Relaxed structures from a DFT study of NH2 adsorbed on bare cubic TaN(100), distorted

They can include metastable forms and reference structures, such as a clean host or a free molecule. Learned potentials proposed many of the starting structures, and made any amorphous part.

A slab (2 H, 49 N and 48 Ta atoms), relaxed in r2SCAN+rVV10 with the first 32 atoms held:
99
Lattice="12.4087 0 0 0 12.4087 0 0 0 22" pbc="T T F"
N 0 0 5
N 3.102 0 5
N 6.204 0 5
N 9.306 0 5
Ta 1.551 1.551 5
Ta 4.653 1.551 5
Ta 7.755 1.551 5
Ta 10.858 1.551 5
N 0 3.102 5
N 3.102 3.102 5
N 6.204 3.102 5
N 9.306 3.102 5
Ta 1.551 4.653 5
Ta 4.653 4.653 5
Ta 7.755 4.653 5
Ta 10.858 4.653 5
N 0 6.204 5
N 3.102 6.204 5
N 6.204 6.204 5
N 9.306 6.204 5
Ta 1.551 7.755 5
Ta 4.653 7.755 5
Ta 7.755 7.755 5
Ta 10.858 7.755 5
N 0 9.306 5
N 3.102 9.306 5
N 6.204 9.306 5
N 9.306 9.306 5
Ta 1.551 10.858 5
Ta 4.653 10.858 5
Ta 7.755 10.858 5
Ta 10.858 10.858 5
N 4.647 1.376 7.149
N 10.814 1.361 7.106
N 1.582 1.723 7.148
N 7.827 1.737 7.107
Ta 3.27 3.102 7.119
N 1.582 4.481 7.148
N 7.827 4.467 7.107
N 4.647 4.828 7.149
N 10.814 4.843 7.107
Ta 2.967 6.218 7.131
N 4.654 7.585 7.112
N 10.819 7.58 7.107
N 1.546 7.923 7.114
N 7.738 7.959 7.092
Ta 3.251 9.306 7.098
Ta 9.486 9.306 7.149
N 1.546 10.689 7.114
N 7.738 10.654 7.092
N 4.654 11.028 7.112
N 10.819 11.033 7.107
Ta 2.967 12.395 7.131
Ta 0.091 0.006 7.223
Ta 6.128 3.102 7.216
Ta 9.541 3.102 7.159
Ta 12.284 3.102 7.183
Ta 0.091 6.197 7.223
Ta 6.34 6.208 7.226
Ta 9.112 6.224 7.152
Ta 12.253 9.306 7.184
Ta 6.342 12.405 7.226
Ta 9.112 12.389 7.151
Ta 6.013 9.306 7.307
Ta 1.423 1.445 9.245
Ta 10.973 1.461 9.227
Ta 7.648 1.621 9.221
Ta 7.648 4.582 9.221
Ta 10.973 4.744 9.227
Ta 1.422 4.759 9.245
Ta 1.427 7.638 9.22
Ta 7.747 7.66 9.189
Ta 10.983 7.675 9.217
N 2.99 9.306 9.244
Ta 10.983 10.938 9.217
Ta 1.428 10.975 9.22
Ta 7.747 10.952 9.189
Ta 4.788 1.658 9.251
N 3.122 3.102 9.345
N 9.339 3.102 9.349
Ta 4.788 4.545 9.251
N 9.377 9.306 9.337
N 9.294 0.038 9.44
N 3.081 6.207 9.367
N 9.293 6.165 9.44
Ta 4.739 7.962 9.397
Ta 4.739 10.651 9.397
N 3.081 12.406 9.367
N 0.027 3.102 9.545
N 0.009 9.306 9.522
N 6.462 9.306 9.519
N 6.16 6.232 9.575
N 6.16 12.381 9.575
N 12.401 0.003 9.928
N 6.245 3.102 9.912
N 12.401 6.202 9.929
N 4.615 9.306 11.204
H 3.766 9.306 11.758
H 5.411 9.306 11.834

A slab (2 H, 49 N and 48 Ta atoms), relaxed in r2SCAN+rVV10 with the first 32 atoms held:
99
Lattice="12.4087 0 0 0 12.4087 0 0 0 22" pbc="T T F"
N 0 0 5
N 3.102 0 5
N 6.204 0 5
N 9.306 0 5
Ta 1.551 1.551 5
Ta 4.653 1.551 5
Ta 7.755 1.551 5
Ta 10.858 1.551 5
N 0 3.102 5
N 3.102 3.102 5
N 6.204 3.102 5
N 9.306 3.102 5
Ta 1.551 4.653 5
Ta 4.653 4.653 5
Ta 7.755 4.653 5
Ta 10.858 4.653 5
N 0 6.204 5
N 3.102 6.204 5
N 6.204 6.204 5
N 9.306 6.204 5
Ta 1.551 7.755 5
Ta 4.653 7.755 5
Ta 7.755 7.755 5
Ta 10.858 7.755 5
N 0 9.306 5
N 3.102 9.306 5
N 6.204 9.306 5
N 9.306 9.306 5
Ta 1.551 10.858 5
Ta 4.653 10.858 5
Ta 7.755 10.858 5
Ta 10.858 10.858 5
N 4.601 1.347 7.104
N 10.842 1.389 7.13
N 1.602 1.74 7.097
N 7.793 1.693 7.143
Ta 9.448 3.123 7.111
N 1.608 4.467 7.101
N 7.753 4.477 7.143
N 4.603 4.831 7.101
Ta 2.883 6.215 7.144
Ta 9.165 6.191 7.116
N 4.603 7.563 7.104
N 10.848 7.604 7.129
N 7.759 7.912 7.144
N 1.558 7.954 7.111
Ta 9.436 9.328 7.106
N 1.566 10.653 7.104
N 7.728 10.676 7.126
N 4.605 11.032 7.102
N 10.885 11.001 7.138
Ta 9.195 12.351 7.131
Ta 3.324 3.089 7.161
Ta 6.06 3.086 7.188
Ta 12.321 3.117 7.225
N 10.857 4.836 7.156
Ta 0.148 6.209 7.206
Ta 6.289 6.199 7.234
Ta 3.301 9.297 7.154
Ta 6.041 9.294 7.189
Ta 0.161 12.402 7.176
Ta 2.884 12.392 7.159
Ta 6.286 12.403 7.233
Ta 12.271 9.336 7.327
Ta 7.63 1.429 9.242
Ta 4.774 1.461 9.222
Ta 1.44 1.674 9.209
Ta 10.995 1.689 9.233
Ta 1.429 4.584 9.221
Ta 4.771 4.727 9.222
Ta 7.63 4.766 9.24
Ta 7.614 7.637 9.241
Ta 4.768 7.668 9.221
Ta 1.456 7.774 9.218
Ta 10.944 7.87 9.232
Ta 1.445 10.836 9.212
Ta 4.77 10.931 9.22
Ta 7.63 10.962 9.23
N 9.318 3.105 9.347
Ta 10.986 4.545 9.254
N 9.261 9.291 9.295
N 3.066 0.01 9.371
N 12.398 0.029 9.448
N 3.142 3.106 9.366
N 3.064 6.195 9.378
N 9.291 6.205 9.354
N 3.137 9.304 9.35
N 9.297 12.407 9.372
N 6.239 3.093 9.537
N 6.22 9.298 9.539
Ta 10.92 10.764 9.51
N 12.366 6.207 9.563
N 0.087 9.271 9.775
N 0.025 3.112 9.939
N 6.176 6.194 9.925
N 6.182 12.4 9.918
N 10.81 10.789 11.5
H 10.171 11.389 12.006
H 11.358 10.236 12.144

A slab (2 H, 49 N and 48 Ta atoms), relaxed in rev-vdW-DF2 with the first 32 atoms held:
99
Lattice="12.4534 0 0 0 12.4534 0 0 0 22.0792" pbc="T T F"
N 0 0 5.018
N 3.113 0 5.018
N 6.226 0 5.018
N 9.339 0 5.018
Ta 1.557 1.557 5.018
Ta 4.67 1.557 5.018
Ta 7.783 1.557 5.018
Ta 10.897 1.557 5.018
N 0 3.113 5.018
N 3.113 3.113 5.018
N 6.226 3.113 5.018
N 9.339 3.113 5.018
Ta 1.557 4.67 5.018
Ta 4.67 4.67 5.018
Ta 7.783 4.67 5.018
Ta 10.897 4.67 5.018
N 0 6.226 5.018
N 3.113 6.226 5.018
N 6.226 6.226 5.018
N 9.339 6.226 5.018
Ta 1.557 7.783 5.018
Ta 4.67 7.783 5.018
Ta 7.783 7.783 5.018
Ta 10.897 7.783 5.018
N 0 9.339 5.018
N 3.113 9.339 5.018
N 6.226 9.339 5.018
N 9.339 9.339 5.018
Ta 1.557 10.897 5.018
Ta 4.67 10.897 5.018
Ta 7.783 10.897 5.018
Ta 10.897 10.897 5.018
N 10.878 1.38 7.147
N 10.878 4.846 7.148
N 4.672 7.615 7.135
N 10.875 7.609 7.146
N 1.561 7.946 7.143
N 7.784 7.965 7.138
Ta 3.266 9.339 7.139
N 1.561 10.733 7.143
N 7.784 10.715 7.138
N 4.672 11.065 7.135
N 10.875 11.071 7.146
Ta 9.175 0.002 7.179
N 4.668 1.391 7.17
N 1.576 1.724 7.171
N 7.821 1.741 7.154
Ta 3.264 3.113 7.163
Ta 9.539 3.113 7.181
Ta 12.336 3.113 7.223
N 1.576 4.502 7.171
N 7.821 4.485 7.154
N 4.668 4.836 7.17
Ta 2.985 6.234 7.178
Ta 9.175 6.224 7.18
Ta 9.51 9.339 7.172
Ta 12.319 9.339 7.219
Ta 2.985 12.446 7.178
Ta 0.105 0.004 7.252
Ta 6.13 3.113 7.253
Ta 0.105 6.221 7.252
Ta 6.35 6.232 7.26
Ta 6.059 9.339 7.29
Ta 6.351 12.448 7.26
Ta 7.781 7.692 9.245
Ta 7.781 10.987 9.245
Ta 1.455 1.482 9.281
Ta 10.981 1.505 9.268
Ta 4.769 1.628 9.281
Ta 7.707 1.573 9.268
Ta 4.769 4.598 9.281
Ta 1.454 4.745 9.281
Ta 7.707 4.652 9.268
Ta 10.981 4.723 9.268
Ta 1.455 7.683 9.258
Ta 10.993 7.73 9.258
N 3.003 9.339 9.295
Ta 10.993 10.95 9.258
Ta 1.456 10.997 9.258
N 3.115 3.113 9.408
N 9.372 3.113 9.417
N 3.106 6.232 9.428
Ta 4.75 7.972 9.421
N 9.408 9.339 9.397
Ta 4.75 10.709 9.421
N 3.106 12.448 9.428
N 9.334 0.031 9.498
N 9.333 6.195 9.498
N 6.463 9.339 9.509
N 0.014 3.113 9.598
N 6.186 6.254 9.618
N 0.006 9.339 9.564
N 6.186 12.426 9.618
N 12.435 0.011 9.835
N 6.273 3.113 9.762
N 12.435 6.217 9.836
N 4.653 9.339 11.225
H 3.799 9.339 11.789
H 5.46 9.339 11.856

A slab (2 H, 49 N and 48 Ta atoms), relaxed in vdW-DF2 with the first 32 atoms held:
99
Lattice="12.7711 0 0 0 12.7711 0 0 0 22.6424" pbc="T T F"
N 0 0 5.146
N 3.193 0 5.146
N 6.385 0 5.146
N 9.578 0 5.146
Ta 1.596 1.596 5.146
Ta 4.789 1.596 5.146
Ta 7.981 1.596 5.146
Ta 11.175 1.596 5.146
N 0 3.193 5.146
N 3.193 3.193 5.146
N 6.385 3.193 5.146
N 9.578 3.193 5.146
Ta 1.596 4.789 5.146
Ta 4.789 4.789 5.146
Ta 7.981 4.789 5.146
Ta 11.175 4.789 5.146
N 0 6.385 5.146
N 3.193 6.385 5.146
N 6.385 6.385 5.146
N 9.578 6.385 5.146
Ta 1.596 7.981 5.146
Ta 4.789 7.981 5.146
Ta 7.981 7.981 5.146
Ta 11.175 7.981 5.146
N 0 9.578 5.146
N 3.193 9.578 5.146
N 6.385 9.578 5.146
N 9.578 9.578 5.146
Ta 1.596 11.175 5.146
Ta 4.789 11.175 5.146
Ta 7.981 11.175 5.146
Ta 11.175 11.175 5.146
N 11.115 1.403 7.327
N 8.065 1.789 7.324
Ta 3.362 3.193 7.331
N 8.065 4.596 7.324
N 11.115 4.982 7.328
Ta 3.064 6.407 7.339
N 4.798 7.814 7.304
N 11.112 7.805 7.335
N 1.586 8.148 7.342
N 7.956 8.194 7.322
Ta 3.332 9.578 7.326
N 1.586 11.007 7.342
N 7.956 10.962 7.322
N 4.798 11.342 7.304
N 11.112 11.352 7.335
Ta 3.064 12.75 7.339
Ta 6.528 0.001 7.44
N 4.772 1.417 7.392
N 1.635 1.762 7.388
Ta 9.836 3.193 7.369
Ta 12.642 3.193 7.403
N 1.635 4.623 7.388
N 4.772 4.968 7.392
Ta 6.527 6.384 7.44
Ta 9.354 6.407 7.359
Ta 9.766 9.578 7.374
Ta 12.601 9.578 7.386
Ta 9.354 12.75 7.358
Ta 0.071 0.006 7.475
Ta 6.321 3.193 7.463
Ta 0.071 6.378 7.475
Ta 6.18 9.578 7.571
Ta 11.312 1.477 9.537
Ta 7.86 1.698 9.527
Ta 7.86 4.686 9.527
Ta 11.312 4.91 9.537
Ta 1.448 7.851 9.53
Ta 7.943 7.862 9.495
Ta 11.324 7.886 9.526
N 3.078 9.578 9.52
Ta 1.449 11.305 9.53
Ta 7.943 11.293 9.495
Ta 11.324 11.271 9.526
Ta 1.447 1.449 9.56
Ta 4.957 1.73 9.567
N 3.264 3.193 9.597
N 9.594 3.193 9.582
Ta 4.957 4.654 9.567
Ta 1.446 4.936 9.56
N 3.136 6.406 9.623
N 9.656 9.578 9.553
N 3.136 12.75 9.623
N 9.563 0.027 9.673
N 9.562 6.358 9.673
Ta 4.864 8.208 9.722
Ta 4.864 10.949 9.722
N 0.036 3.193 9.793
N 6.665 9.578 9.825
N 12.769 9.578 9.781
N 6.331 6.416 9.855
N 6.331 12.74 9.855
N 6.432 3.193 10.277
N 12.761 6.388 10.281
N 12.761 12.769 10.28
N 4.751 9.578 11.558
H 3.902 9.578 12.119
H 5.551 9.578 12.188

A slab (2 H, 49 N and 48 Ta atoms), relaxed in RPBE with the first 32 atoms held:
99
Lattice="12.5552 0 0 0 12.5552 0 0 0 22.2596" pbc="T T F"
N 0 0 5.059
N 3.139 0 5.059
N 6.277 0 5.059
N 9.416 0 5.059
Ta 1.569 1.569 5.059
Ta 4.708 1.569 5.059
Ta 7.846 1.569 5.059
Ta 10.986 1.569 5.059
N 0 3.139 5.059
N 3.139 3.139 5.059
N 6.277 3.139 5.059
N 9.416 3.139 5.059
Ta 1.569 4.708 5.059
Ta 4.708 4.708 5.059
Ta 7.846 4.708 5.059
Ta 10.986 4.708 5.059
N 0 6.277 5.059
N 3.139 6.277 5.059
N 6.277 6.277 5.059
N 9.416 6.277 5.059
Ta 1.569 7.846 5.059
Ta 4.708 7.846 5.059
Ta 7.846 7.846 5.059
Ta 10.986 7.846 5.059
N 0 9.416 5.059
N 3.139 9.416 5.059
N 6.277 9.416 5.059
N 9.416 9.416 5.059
Ta 1.569 10.986 5.059
Ta 4.708 10.986 5.059
Ta 7.846 10.986 5.059
Ta 10.986 10.986 5.059
N 4.698 1.397 7.231
N 10.95 1.387 7.195
N 1.598 1.74 7.231
N 7.907 1.757 7.199
Ta 3.297 3.139 7.214
Ta 9.633 3.139 7.25
N 1.598 4.537 7.231
N 7.907 4.521 7.199
N 4.698 4.88 7.231
N 10.95 4.89 7.196
Ta 3.008 6.291 7.225
Ta 9.236 6.285 7.24
N 4.71 7.678 7.191
N 10.95 7.676 7.196
N 1.569 8.015 7.199
N 7.835 8.038 7.185
Ta 3.288 9.416 7.197
Ta 9.586 9.416 7.236
N 1.569 10.817 7.199
N 7.835 10.794 7.185
N 4.71 11.155 7.191
N 10.95 11.157 7.196
Ta 3.008 12.542 7.225
Ta 9.236 12.547 7.239
Ta 0.088 0.005 7.288
Ta 6.2 3.139 7.284
Ta 12.439 3.139 7.271
Ta 0.088 6.271 7.288
Ta 6.4 6.281 7.307
Ta 12.412 9.416 7.268
Ta 6.401 12.552 7.307
Ta 6.095 9.416 7.37
Ta 1.439 1.466 9.347
Ta 11.088 1.485 9.335
Ta 7.751 1.626 9.33
Ta 7.751 4.65 9.33
Ta 1.438 4.811 9.347
Ta 11.088 4.794 9.335
Ta 1.441 7.731 9.322
Ta 7.835 7.749 9.301
Ta 11.1 7.77 9.324
Ta 1.442 11.101 9.322
Ta 7.835 11.083 9.301
Ta 11.1 11.063 9.324
Ta 4.841 1.672 9.352
Ta 4.841 4.604 9.352
N 3.024 9.416 9.372
N 3.164 3.139 9.476
N 9.448 3.139 9.49
N 3.107 6.281 9.495
Ta 4.789 8.052 9.505
N 9.488 9.416 9.465
Ta 4.789 10.781 9.505
N 3.107 12.552 9.495
N 9.399 0.033 9.579
N 9.398 6.244 9.579
N 6.525 9.416 9.615
N 12.552 9.416 9.643
N 0.016 3.139 9.668
N 6.237 6.302 9.697
N 6.237 12.531 9.697
N 12.539 0.006 10.02
N 6.324 3.139 9.988
N 12.539 6.273 10.021
N 4.681 9.416 11.338
H 3.829 9.416 11.902
H 5.482 9.416 11.973

A slab (48 N and 48 Ta atoms), relaxed in vdW-DF2 with the first 32 atoms held:
96
Lattice="12.7711 0 0 0 12.7711 0 0 0 22.6424" pbc="T T F"
N 0 0 5.146
N 3.193 0 5.146
N 6.385 0 5.146
N 9.578 0 5.146
Ta 1.596 1.596 5.146
Ta 4.789 1.596 5.146
Ta 7.981 1.596 5.146
Ta 11.175 1.596 5.146
N 0 3.193 5.146
N 3.193 3.193 5.146
N 6.385 3.193 5.146
N 9.578 3.193 5.146
Ta 1.596 4.789 5.146
Ta 4.789 4.789 5.146
Ta 7.981 4.789 5.146
Ta 11.175 4.789 5.146
N 0 6.385 5.146
N 3.193 6.385 5.146
N 6.385 6.385 5.146
N 9.578 6.385 5.146
Ta 1.596 7.981 5.146
Ta 4.789 7.981 5.146
Ta 7.981 7.981 5.146
Ta 11.175 7.981 5.146
N 0 9.578 5.146
N 3.193 9.578 5.146
N 6.385 9.578 5.146
N 9.578 9.578 5.146
Ta 1.596 11.175 5.146
Ta 4.789 11.175 5.146
Ta 7.981 11.175 5.146
Ta 11.175 11.175 5.146
N 11.117 1.405 7.32
N 8.039 1.788 7.32
Ta 3.329 3.193 7.324
N 8.039 4.597 7.32
N 11.117 4.98 7.321
Ta 3.06 6.391 7.325
N 11.116 7.79 7.32
N 8.039 8.173 7.321
Ta 3.32 9.578 7.326
N 8.039 10.983 7.321
N 11.116 11.367 7.32
Ta 3.06 12.765 7.325
Ta 6.545 -0.001 7.408
Ta 9.336 -0.001 7.376
N 4.774 1.425 7.382
N 1.612 1.762 7.381
Ta 9.82 3.193 7.377
Ta 12.612 3.193 7.407
N 1.612 4.623 7.381
N 4.774 4.96 7.382
Ta 6.544 6.386 7.408
Ta 9.336 6.386 7.377
N 4.778 7.817 7.382
N 1.604 8.151 7.385
Ta 9.819 9.578 7.377
Ta 12.609 9.578 7.409
N 1.604 11.004 7.385
N 4.778 11.339 7.382
Ta 6.31 3.193 7.481
Ta 0.074 6.386 7.483
Ta 6.311 9.578 7.486
Ta 0.074 12.769 7.483
Ta 11.319 1.488 9.531
Ta 7.839 1.703 9.53
Ta 7.839 4.681 9.53
Ta 11.319 4.898 9.531
Ta 11.316 7.875 9.531
Ta 7.837 8.089 9.532
Ta 7.837 11.066 9.532
Ta 11.316 11.281 9.531
N 9.561 0.001 9.592
Ta 1.448 1.45 9.557
Ta 4.94 1.74 9.558
N 3.242 3.193 9.6
N 9.595 3.193 9.591
Ta 4.94 4.644 9.558
Ta 1.446 4.935 9.557
N 3.144 6.387 9.601
N 9.56 6.384 9.592
Ta 1.444 7.838 9.56
Ta 4.937 8.127 9.559
N 3.239 9.578 9.603
N 9.594 9.578 9.594
Ta 4.937 11.03 9.559
Ta 1.445 11.318 9.56
N 3.144 12.769 9.601
N 6.348 -0.001 9.799
N 0.037 3.193 9.796
N 6.348 6.386 9.799
N 0.035 9.578 9.802
N 12.744 0 10.277
N 6.412 3.193 10.277
N 12.744 6.386 10.278
N 6.41 9.578 10.278
